Relaxed point defects in WC (P-6m2)

Each is one defect in a periodic cell, named by the atoms that it adds and removes. Nearby atoms may have rearranged, and its site needn't be the most stable one. Unless it was free, the lattice is the bulk crystal's, which may come from another functional.

O in place of one C atom (C31OW32), relaxed in r2SCAN:
64
Lattice="-7.2811 2.5223 -5.6716 1.4562 7.5668 -5.6716 7.2811 -2.5223 -5.6716" pbc="T T T"
C 2.9 6.733 -15.597
W 1.456 7.544 -14.154
W -1.451 7.57 -14.179
C 1.465 4.199 -12.756
C 0.006 6.716 -12.765
C 2.906 6.721 -12.765
W 1.475 2.533 -11.367
W 4.37 2.526 -11.342
W -2.912 5.046 -11.343
W 0.001 5.037 -11.342
W 2.916 5.044 -11.342
W 5.83 5.048 -11.343
W -4.367 7.566 -11.343
W -1.455 7.567 -11.341
W 1.456 7.564 -11.341
O -0.001 1.681 -9.925
C 2.901 1.689 -9.925
C 5.825 1.685 -9.925
C -1.456 4.19 -9.925
C 1.457 4.19 -9.925
C 4.375 4.207 -9.925
C 7.292 4.209 -9.925
C -2.913 6.726 -9.925
C -0.001 6.721 -9.925
C 2.916 6.725 -9.925
W 2.906 0.005 -8.508
W -1.476 2.533 -8.483
W 1.475 2.533 -8.483
W 4.37 2.526 -8.508
W 7.282 2.518 -8.509
W -2.912 5.046 -8.508
W 0.001 5.037 -8.508
W 2.916 5.044 -8.508
W -4.367 7.566 -8.508
W -1.455 7.567 -8.509
W 1.456 7.564 -8.51
C 4.363 -0.831 -7.085
C 7.279 -0.842 -7.074
C -2.918 1.691 -7.093
C -0.002 1.681 -7.105
C 2.913 1.692 -7.094
C 5.817 1.679 -7.086
C -4.368 4.214 -7.085
C -1.464 4.201 -7.093
C 1.465 4.199 -7.094
C 4.373 4.206 -7.089
C -2.908 6.729 -7.09
C 0.006 6.716 -7.085
C 2.906 6.721 -7.086
W 2.91 0.003 -5.67
W 5.805 0.011 -5.696
W -4.375 2.527 -5.671
W -1.458 2.523 -5.669
W 1.456 2.522 -5.669
W 0.001 5.041 -5.67
W 1.456 7.544 -5.696
C 4.379 -0.834 -4.254
C -2.917 1.683 -4.254
C -0.001 1.681 -4.254
C 2.911 1.682 -4.254
C 1.456 4.202 -4.254
W 2.91 0.003 -2.837
W -1.458 2.523 -2.838
W 1.456 2.522 -2.839

N in place of one C atom (C31NW32), relaxed in r2SCAN:
64
Lattice="-7.2811 2.5223 -5.6716 1.4562 7.5668 -5.6716 7.2811 -2.5223 -5.6716" pbc="T T T"
C 2.91 6.73 -15.597
W -1.455 7.567 -14.179
W 1.456 7.564 -14.174
C 1.459 4.201 -12.757
C 0.004 6.724 -12.765
C 2.909 6.725 -12.765
W 1.458 2.523 -11.348
W 0.001 5.043 -11.343
W 2.913 5.043 -11.343
W 5.826 5.045 -11.343
W -1.455 7.567 -11.343
W 1.456 7.565 -11.343
N 0 1.681 -9.925
C 2.908 1.682 -9.925
C 5.825 1.683 -9.925
C -1.454 4.199 -9.925
C 1.455 4.199 -9.925
C 4.37 4.205 -9.925
C 7.284 4.207 -9.925
C -2.913 6.726 -9.925
C 0 6.724 -9.925
C 2.914 6.725 -9.925
W 2.911 0.001 -8.508
W 5.824 0.001 -8.507
W -1.459 2.523 -8.502
W 1.458 2.523 -8.502
W 4.368 2.523 -8.507
W 7.282 2.521 -8.507
W -2.912 5.044 -8.507
W 0.001 5.043 -8.508
W 2.913 5.043 -8.507
W -4.369 7.567 -8.507
W -1.455 7.567 -8.508
W 1.456 7.565 -8.507
C 4.368 -0.836 -7.085
C 7.28 -0.841 -7.083
C -2.913 1.686 -7.094
C -0.001 1.681 -7.095
C 2.911 1.686 -7.094
C 5.822 1.679 -7.086
C -4.37 4.208 -7.085
C -1.459 4.201 -7.093
C 1.459 4.201 -7.094
C 4.37 4.204 -7.089
C -2.911 6.727 -7.09
C 0.004 6.724 -7.085
C 2.909 6.725 -7.086
W 2.912 0.001 -5.671
W 5.823 0.001 -5.677
W -4.37 2.524 -5.671
W -1.457 2.523 -5.672
W 1.456 2.522 -5.671
W 4.369 2.522 -5.672
W -2.913 5.045 -5.672
W 0.001 5.044 -5.671
W 2.913 5.045 -5.672
W 1.456 7.564 -5.677
C 4.373 -0.84 -4.254
C -2.914 1.682 -4.254
C 0 1.681 -4.254
C 2.912 1.681 -4.254
C 1.456 4.204 -4.254
W 2.912 0.001 -2.836
W 1.456 2.522 -2.836

Cl in place of one C atom (C31ClW32), relaxed in r2SCAN:
64
Lattice="-7.2811 2.5223 -5.6716 1.4562 7.5668 -5.6716 7.2811 -2.5223 -5.6716" pbc="T T T"
W -1.45 7.57 -14.177
W 1.454 7.478 -14.115
C 1.469 4.214 -12.768
C 4.378 4.209 -12.759
C 2.918 6.714 -12.752
C -0.008 6.703 -12.748
W 1.531 2.566 -11.405
W 4.381 2.529 -11.341
W 0.001 5.034 -11.341
W 5.831 5.048 -11.345
W -2.914 5.055 -11.342
W 2.925 5.052 -11.341
W -4.36 7.56 -11.342
W -1.458 7.566 -11.337
W 1.453 7.564 -11.334
Cl -0.003 1.68 -9.925
C 2.924 1.701 -9.925
C -1.476 4.201 -9.925
C 1.479 4.204 -9.925
C 4.386 4.214 -9.925
C 7.29 4.185 -9.925
C -2.913 6.726 -9.925
C -0.003 6.716 -9.925
C 2.914 6.729 -9.925
C -4.381 9.233 -9.925
W 2.904 0.006 -8.51
W 4.381 2.529 -8.51
W 7.28 2.51 -8.51
W 0.001 5.034 -8.51
W -2.914 5.055 -8.508
W 2.925 5.052 -8.51
W -4.36 7.56 -8.508
W -1.458 7.566 -8.513
W 1.453 7.564 -8.517
W -1.534 2.565 -8.444
W 1.531 2.566 -8.445
C 4.345 -0.837 -7.103
C 7.277 -0.843 -7.084
C -2.936 1.685 -7.076
C -0.004 1.679 -7.095
C 2.927 1.688 -7.083
C 5.817 1.693 -7.098
C -4.354 4.21 -7.096
C -1.464 4.215 -7.081
C 1.469 4.214 -7.083
C 4.378 4.209 -7.091
C -0.008 6.703 -7.103
C 2.918 6.714 -7.098
W 2.901 0.005 -5.669
W 5.747 0.043 -5.735
W -4.377 2.528 -5.669
W -1.46 2.52 -5.662
W 1.454 2.521 -5.663
W -0.001 5.032 -5.669
W 1.454 7.478 -5.735
C 4.357 -0.823 -4.254
C -2.923 1.684 -4.254
C -0.005 1.679 -4.254
C 2.907 1.687 -4.254
C -1.453 4.203 -4.254
C 1.459 4.196 -4.254
W 2.901 0.005 -2.839
W -1.46 2.52 -2.845
W 1.454 2.521 -2.844

Si in place of one C atom (C31SiW32), relaxed in r2SCAN:
64
Lattice="-7.2811 2.5223 -5.6716 1.4562 7.5668 -5.6716 7.2811 -2.5223 -5.6716" pbc="T T T"
W -1.451 7.57 -14.177
W 1.454 7.471 -14.116
C 1.463 4.221 -12.778
C 4.376 4.208 -12.759
C -0.017 6.709 -12.737
C 2.926 6.715 -12.744
W 1.54 2.571 -11.406
W 0 5.036 -11.341
W 5.83 5.048 -11.345
W -2.915 5.056 -11.341
W 2.924 5.055 -11.34
W -4.36 7.559 -11.341
W -1.461 7.564 -11.338
W 1.452 7.567 -11.333
Si 0.001 1.682 -9.925
C 2.929 1.699 -9.925
C -1.475 4.206 -9.925
C 1.48 4.21 -9.925
C 4.386 4.214 -9.925
C 7.287 4.184 -9.925
C -2.912 6.726 -9.925
C -0.004 6.717 -9.925
C 2.911 6.729 -9.925
C -4.376 9.23 -9.925
W 2.905 0.004 -8.51
W 4.383 2.527 -8.51
W 7.277 2.513 -8.511
W 0 5.036 -8.51
W -2.915 5.056 -8.509
W 2.924 5.055 -8.51
W -4.36 7.559 -8.509
W -1.461 7.564 -8.513
W 1.452 7.567 -8.518
W -1.54 2.568 -8.444
W 1.54 2.571 -8.445
C 4.345 -0.847 -7.113
C -2.936 1.675 -7.066
C -0.003 1.68 -7.077
C 2.931 1.678 -7.072
C 5.822 1.699 -7.107
C -4.35 4.201 -7.107
C -1.459 4.221 -7.072
C 1.463 4.221 -7.072
C 4.376 4.208 -7.092
C -0.017 6.709 -7.113
C 2.926 6.715 -7.107
W 2.902 0.001 -5.668
W 5.741 0.046 -5.735
W -4.376 2.526 -5.669
W -1.458 2.518 -5.661
W 1.453 2.52 -5.662
W -2.898 5.049 -5.669
W -0.004 5.035 -5.668
W 1.454 7.471 -5.735
C 4.355 -0.826 -4.254
C -2.922 1.682 -4.254
C -0.005 1.679 -4.254
C 2.907 1.687 -4.254
C -1.454 4.201 -4.254
C 1.458 4.197 -4.254
W 2.902 0.001 -2.84
W -1.458 2.518 -2.846
W 1.453 2.52 -2.845
C -0.003 1.68 -1.43

F in place of one C atom (C31FW32), relaxed in r2SCAN:
64
Lattice="-7.2811 2.5223 -5.6716 1.4562 7.5668 -5.6716 7.2811 -2.5223 -5.6716" pbc="T T T"
C 2.887 6.736 -15.597
W -1.445 7.573 -14.178
W 1.455 7.505 -14.122
C 1.473 4.203 -12.762
C 0.003 6.704 -12.757
C 2.907 6.714 -12.758
W 1.507 2.552 -11.399
W 4.375 2.531 -11.341
W 0.001 5.028 -11.341
W 2.923 5.045 -11.341
W -2.912 5.05 -11.342
W 5.836 5.051 -11.344
W -4.363 7.564 -11.342
W -1.456 7.567 -11.338
W 1.454 7.562 -11.335
F -0.005 1.679 -9.925
C 2.895 1.701 -9.925
C 5.825 1.686 -9.925
C -1.461 4.176 -9.925
C 1.464 4.178 -9.925
C 4.384 4.213 -9.925
C 7.304 4.21 -9.925
C -2.912 6.727 -9.925
C -0.002 6.714 -9.925
C 2.917 6.724 -9.925
W 2.898 0.009 -8.509
W 4.375 2.531 -8.509
W 7.282 2.514 -8.511
W -1.51 2.552 -8.451
W 1.507 2.552 -8.452
W 0.001 5.028 -8.509
W 2.923 5.045 -8.509
W -2.912 5.05 -8.508
W -4.363 7.564 -8.508
W -1.456 7.567 -8.513
W 1.454 7.562 -8.515
C 4.351 -0.827 -7.094
C 7.278 -0.843 -7.064
C -2.93 1.695 -7.085
C -0.003 1.68 -7.115
C 2.921 1.696 -7.088
C 5.812 1.683 -7.092
C -4.36 4.219 -7.09
C -1.469 4.205 -7.087
C 1.473 4.203 -7.088
C 4.379 4.21 -7.088
C -2.902 6.732 -7.091
C 0.003 6.704 -7.094
C 2.907 6.714 -7.092
W 2.905 0.005 -5.668
W 5.771 0.03 -5.728
W -4.383 2.532 -5.67
W -1.462 2.523 -5.664
W 1.455 2.521 -5.663
W 0.001 5.036 -5.668
W 1.455 7.505 -5.728
C 4.385 -0.824 -4.254
C -2.924 1.686 -4.254
C -0.004 1.679 -4.254
C 2.911 1.684 -4.254
C 1.458 4.201 -4.254
W 2.905 0.005 -2.839
W -1.462 2.523 -2.844
W 1.455 2.521 -2.844

S in place of one C atom (C31SW32), relaxed in r2SCAN:
64
Lattice="-7.2811 2.5223 -5.6716 1.4562 7.5668 -5.6716 7.2811 -2.5223 -5.6716" pbc="T T T"
W -1.452 7.569 -14.177
W 1.454 7.486 -14.124
C 1.466 4.215 -12.769
C 4.377 4.209 -12.759
C 2.92 6.716 -12.752
C -0.01 6.708 -12.747
W 1.525 2.562 -11.397
W 0.001 5.037 -11.341
W 5.829 5.047 -11.345
W -2.914 5.055 -11.342
W 2.923 5.053 -11.341
W -4.361 7.56 -11.342
W -1.459 7.565 -11.338
W 1.453 7.565 -11.335
S -0.001 1.681 -9.925
C 2.928 1.698 -9.925
C -1.475 4.207 -9.925
C 1.478 4.209 -9.925
C 4.385 4.213 -9.925
C 7.286 4.183 -9.925
C -2.913 6.726 -9.925
C -0.004 6.717 -9.925
C 2.913 6.729 -9.925
C -4.376 9.231 -9.925
W 2.906 0.004 -8.51
W 4.381 2.528 -8.509
W 7.279 2.511 -8.51
W -1.527 2.561 -8.453
W 1.525 2.562 -8.454
W 0.001 5.037 -8.51
W -2.914 5.055 -8.508
W 2.923 5.053 -8.509
W -4.361 7.56 -8.508
W -1.459 7.565 -8.512
W 1.453 7.565 -8.516
C 4.348 -0.84 -7.103
C -2.933 1.682 -7.076
C -0.004 1.679 -7.085
C 2.927 1.684 -7.082
C 5.82 1.693 -7.098
C -4.354 4.206 -7.097
C -1.461 4.215 -7.08
C 1.466 4.215 -7.082
C 4.377 4.209 -7.091
C -0.01 6.708 -7.103
C 2.92 6.716 -7.098
W 2.902 0.004 -5.669
W 5.754 0.039 -5.726
W -4.375 2.527 -5.669
W -1.46 2.52 -5.663
W 1.454 2.521 -5.663
W -0.002 5.034 -5.669
W -2.9 5.05 -5.669
W 1.454 7.486 -5.726
C 4.353 -0.826 -4.254
C -2.922 1.683 -4.254
C -0.005 1.679 -4.254
C 2.907 1.686 -4.254
C -1.453 4.203 -4.254
C 1.458 4.197 -4.254
W 2.902 0.004 -2.838
W -1.46 2.52 -2.844
W 1.454 2.521 -2.844
C -0.004 1.679 -1.422

B in place of one C atom (BC31W32), relaxed in r2SCAN:
64
Lattice="-7.2811 2.5223 -5.6716 1.4562 7.5668 -5.6716 7.2811 -2.5223 -5.6716" pbc="T T T"
W -1.454 7.568 -14.179
W 1.456 7.555 -14.171
C 1.456 4.208 -12.767
C -0.005 6.724 -12.754
C 2.917 6.725 -12.754
W 1.467 2.528 -11.351
W 0 5.042 -11.343
W 2.914 5.046 -11.343
W 5.827 5.046 -11.343
W -1.457 7.566 -11.343
B 0 1.682 -9.925
C 2.914 1.684 -9.925
C -1.459 4.203 -9.925
C 1.46 4.204 -9.925
C 4.371 4.205 -9.925
C 7.283 4.202 -9.925
C -2.912 6.726 -9.925
C 0 6.724 -9.925
C 2.911 6.726 -9.925
C -4.371 9.246 -9.925
W 2.911 0.001 -8.508
W -1.466 2.528 -8.499
W 1.467 2.528 -8.499
W 4.371 2.522 -8.508
W 7.28 2.522 -8.508
W -2.913 5.046 -8.508
W 0 5.042 -8.508
W 2.914 5.046 -8.508
W -4.368 7.565 -8.508
W -1.457 7.566 -8.508
C 4.365 -0.844 -7.097
C -2.916 1.678 -7.082
C 0 1.682 -7.086
C 2.916 1.679 -7.083
C 5.826 1.686 -7.096
C -4.365 4.201 -7.096
C -1.455 4.208 -7.083
C 1.456 4.208 -7.083
C 4.37 4.204 -7.09
C -2.911 6.727 -7.089
C -0.005 6.724 -7.097
C 2.917 6.725 -7.096
W -0.001 0.001 -5.67
W 2.911 -0.001 -5.671
W 5.815 0.006 -5.68
W -4.371 2.523 -5.671
W -1.455 2.521 -5.67
W 1.455 2.521 -5.67
W 4.368 2.524 -5.671
W -2.91 5.045 -5.671
W -0.001 5.044 -5.671
W 2.913 5.043 -5.671
W 1.456 7.555 -5.68
C 4.368 -0.838 -4.254
C -2.914 1.682 -4.254
C -0.001 1.681 -4.254
C 2.912 1.683 -4.254
C -1.457 4.203 -4.254
C 1.458 4.203 -4.254
W -0.001 0.001 -2.838
W 2.911 -0.001 -2.837
W -1.455 2.521 -2.838
W 1.455 2.521 -2.837
C 0 1.682 -1.421

As in place of one C atom (AsC31W32), relaxed in r2SCAN:
64
Lattice="-7.2811 2.5223 -5.6716 1.4562 7.5668 -5.6716 7.2811 -2.5223 -5.6716" pbc="T T T"
W -1.452 7.569 -14.177
W 1.453 7.451 -14.101
C 1.467 4.222 -12.777
C 4.379 4.209 -12.759
C -0.018 6.703 -12.738
C 2.926 6.712 -12.745
W 1.556 2.58 -11.42
W 0 5.036 -11.34
W 5.829 5.047 -11.345
W -2.915 5.058 -11.341
W 2.927 5.056 -11.34
W -4.358 7.558 -11.341
W -1.46 7.564 -11.337
W 1.452 7.565 -11.331
As -0.001 1.681 -9.925
C 2.935 1.701 -9.925
C -1.48 4.21 -9.925
C 1.485 4.214 -9.925
C 4.388 4.215 -9.925
C 7.285 4.177 -9.925
C -2.91 6.727 -9.925
C -0.006 6.717 -9.925
C 2.912 6.729 -9.925
C -4.375 9.224 -9.925
W 2.905 0.004 -8.511
W 4.386 2.529 -8.511
W 7.277 2.509 -8.511
W 0 5.036 -8.511
W -2.915 5.058 -8.509
W 2.927 5.056 -8.511
W -4.358 7.558 -8.509
W -1.46 7.564 -8.513
W 1.452 7.565 -8.52
W -1.558 2.578 -8.43
W 1.556 2.58 -8.431
C 4.34 -0.845 -7.112
C -2.941 1.678 -7.066
C -0.004 1.679 -7.074
C 2.934 1.681 -7.074
C 5.819 1.7 -7.106
C -4.347 4.204 -7.105
C -1.462 4.223 -7.073
C 1.467 4.222 -7.074
C 4.379 4.209 -7.091
C -0.018 6.703 -7.112
C 2.926 6.712 -7.106
W 2.899 0.003 -5.668
W 5.724 0.055 -5.749
W -4.376 2.526 -5.668
W -1.46 2.519 -5.659
W 1.453 2.521 -5.66
W -0.004 5.031 -5.668
W -2.895 5.051 -5.668
W 1.453 7.451 -5.749
C 4.347 -0.824 -4.254
C -2.923 1.681 -4.254
C -0.006 1.678 -4.254
C 2.906 1.687 -4.254
C -1.454 4.201 -4.254
C 1.458 4.196 -4.254
W 2.899 0.003 -2.839
W -1.46 2.519 -2.848
W 1.453 2.521 -2.848
C -0.004 1.679 -1.433

P in place of one C atom (C31PW32), relaxed in r2SCAN:
64
Lattice="-7.2811 2.5223 -5.6716 1.4562 7.5668 -5.6716 7.2811 -2.5223 -5.6716" pbc="T T T"
W -1.452 7.569 -14.177
W 1.454 7.483 -14.124
C 1.463 4.218 -12.772
C 4.376 4.208 -12.759
C -0.014 6.71 -12.743
C 2.923 6.716 -12.749
W 1.529 2.564 -11.397
W 0 5.038 -11.341
W 5.829 5.047 -11.345
W -2.914 5.055 -11.342
W 2.923 5.054 -11.341
W -4.361 7.56 -11.342
W -1.46 7.565 -11.338
W 1.453 7.566 -11.334
P -0.001 1.681 -9.925
C 2.93 1.697 -9.925
C -1.475 4.209 -9.925
C 1.479 4.211 -9.925
C 4.385 4.213 -9.925
C 7.285 4.183 -9.925
C -2.913 6.726 -9.925
C -0.004 6.718 -9.925
C 2.912 6.729 -9.925
C -4.374 9.229 -9.925
W 2.907 0.003 -8.51
W 4.382 2.527 -8.51
W 7.278 2.513 -8.51
W -1.53 2.562 -8.452
W 1.529 2.564 -8.453
W 0 5.038 -8.51
W -2.914 5.055 -8.508
W 2.923 5.054 -8.51
W -4.361 7.56 -8.508
W -1.46 7.565 -8.512
W 1.453 7.566 -8.516
C 4.348 -0.844 -7.107
C -2.933 1.678 -7.072
C -0.003 1.68 -7.079
C 2.928 1.681 -7.078
C 5.822 1.695 -7.102
C -4.353 4.203 -7.101
C -1.459 4.218 -7.077
C 1.463 4.218 -7.078
C 4.376 4.208 -7.092
C -0.014 6.71 -7.107
C 2.923 6.716 -7.102
W 2.903 0.002 -5.669
W 5.751 0.04 -5.726
W -4.374 2.526 -5.669
W -1.459 2.52 -5.663
W 1.454 2.521 -5.663
W -2.899 5.049 -5.669
W -0.003 5.035 -5.669
W 1.454 7.483 -5.726
C 4.352 -0.827 -4.254
C -2.921 1.682 -4.254
C -0.005 1.679 -4.254
C 2.907 1.686 -4.254
C -1.454 4.202 -4.254
C 1.458 4.197 -4.254
W 2.903 0.002 -2.839
W -1.459 2.52 -2.845
W 1.454 2.521 -2.844
C -0.003 1.68 -1.429

H in place of one C atom (C31HW32), relaxed in r2SCAN:
64
Lattice="-7.2811 2.5223 -5.6716 1.4562 7.5668 -5.6716 7.2811 -2.5223 -5.6716" pbc="T T T"
C 2.887 6.75 -15.597
W -1.444 7.574 -14.179
W 1.453 7.563 -14.135
C 1.467 4.202 -12.762
C 0.004 6.712 -12.76
C 2.908 6.721 -12.758
W 1.461 2.525 -11.386
W 4.368 2.528 -11.342
W -2.909 5.045 -11.342
W 0.001 5.026 -11.342
W 2.917 5.042 -11.342
W 5.837 5.051 -11.343
W -4.367 7.57 -11.342
W -1.455 7.568 -11.337
W 1.455 7.565 -11.335
H -0.008 1.677 -9.925
C 2.883 1.694 -9.925
C 5.822 1.686 -9.925
C -1.448 4.17 -9.925
C 1.452 4.173 -9.925
C 4.376 4.208 -9.925
C 7.302 4.224 -9.925
C -2.913 6.726 -9.925
C 0 6.715 -9.925
C 2.915 6.721 -9.925
W 2.897 0.01 -8.508
W -1.461 2.522 -8.463
W 1.461 2.525 -8.465
W 4.368 2.528 -8.509
W 7.282 2.52 -8.515
W -2.909 5.045 -8.509
W 0.001 5.026 -8.508
W 2.917 5.042 -8.509
W -4.367 7.57 -8.509
W -1.455 7.568 -8.514
W 1.455 7.565 -8.515
C 4.358 -0.83 -7.09
C -2.923 1.692 -7.089
C -0.001 1.681 -7.081
C 2.916 1.692 -7.089
C 5.818 1.68 -7.093
C -4.365 4.214 -7.09
C -1.463 4.203 -7.086
C 1.467 4.202 -7.089
C 4.376 4.208 -7.086
C -2.905 6.73 -7.093
C 0.004 6.712 -7.09
C 2.908 6.721 -7.093
W 2.911 0.002 -5.664
W 5.82 -0.001 -5.716
W -4.384 2.532 -5.671
W -1.458 2.522 -5.664
W 1.454 2.521 -5.664
W 0.001 5.042 -5.664
W 1.453 7.563 -5.716
C 4.397 -0.833 -4.254
C -2.922 1.687 -4.254
C -0.003 1.68 -4.254
C 2.916 1.683 -4.254
C 1.459 4.206 -4.254
W 2.911 0.002 -2.843
W -1.458 2.522 -2.843
W 1.454 2.521 -2.843
C -0.001 1.681 -1.426
